Relaxed point defects in Ba2Ir3O8 (C2/m)

Each is one defect in a periodic cell, named by the atoms that it adds and removes. Nearby atoms may have rearranged, and its site needn't be the most stable one. Unless it was free, the lattice is the bulk crystal's, which may come from another functional.

One O vacancy (Ba12Ir18O47), relaxed in r2SCAN:
77
Lattice="3.8227 -0.0092 -10.2261 -3.9017 -9.5575 -5.0695 -4.1397 19.312 10.1254" pbc="T T T"
O 0.117 -6.267 -12.893
Ir -1.032 -7.928 -12.738
Ba 1.606 -3.238 -11.096
O -0.877 -4.57 -10.825
O -0.802 -1.789 -10.833
O 2.499 -1.366 -9.599
Ba 0.158 0.079 -9.382
O -1.837 -3.171 -8.181
O -1.924 3.428 -8.214
O -1.826 -6.266 -7.766
O -1.898 0.124 -7.777
Ir -3.05 -1.39 -7.678
Ir -2.963 -7.926 -7.621
O 1.625 3.141 -7.589
O 1.676 -0.027 -7.198
Ba -0.411 3.21 -6.053
Ba -0.323 -3.182 -6.005
O -2.798 4.609 -5.786
O -2.953 8.305 -5.766
O -2.744 -4.494 -5.697
O -2.721 -1.691 -5.722
O -2.913 1.802 -5.711
Ir 1.776 6.41 -5.151
O 0.601 -1.347 -4.491
O 0.674 1.425 -4.538
O 0.428 5.072 -4.515
O 0.474 7.843 -4.533
Ba -1.936 6.472 -4.275
Ba -1.798 0.078 -4.173
O -3.876 3.324 -3.064
O -3.932 9.765 -3.111
O -3.772 -3.082 -3.032
O -3.93 6.569 -2.718
O -3.821 0.155 -2.635
Ir 0.844 4.811 -2.604
Ir 0.748 11.113 -2.613
Ir 0.692 14.48 -2.617
Ir -4.997 -1.485 -2.518
O -0.307 3.141 -2.437
O -0.24 -0.033 -2.072
O -0.343 6.473 -2.114
O -0.467 12.779 -2.143
Ba -2.203 9.677 -1.09
Ba -2.318 3.25 -0.899
O -4.732 4.67 -0.665
O -4.82 8.354 -0.664
O -4.747 11.079 -0.72
O -4.763 1.909 -0.591
Ir -6.102 9.754 -0.068
Ir -0.231 12.826 -0.071
Ir -0.115 6.483 -0.045
O -1.484 14.262 0.507
O -1.248 1.418 0.574
O -1.427 5.112 0.581
O -1.389 7.9 0.561
O -1.567 11.478 0.587
Ba -3.836 6.544 0.832
Ba -3.946 12.925 0.812
O -5.862 9.772 2.004
O -5.862 6.567 2.384
Ir -1.237 17.667 2.441
Ir -1.053 4.814 2.492
Ir -1.159 11.232 2.501
Ir -1.208 14.493 2.494
O -2.418 16.036 2.588
O -2.307 9.594 2.682
O -2.296 6.417 2.992
O -2.402 12.831 2.971
Ba -4.342 9.665 4.174
O -6.704 11.099 4.414
Ir -8.027 9.745 5.046
Ir -2.149 12.875 5.057
O -3.429 14.29 5.624
O -3.441 11.482 5.715
Ba -5.839 12.974 5.912
Ir -3.161 17.667 7.546
O -4.354 16.036 7.703
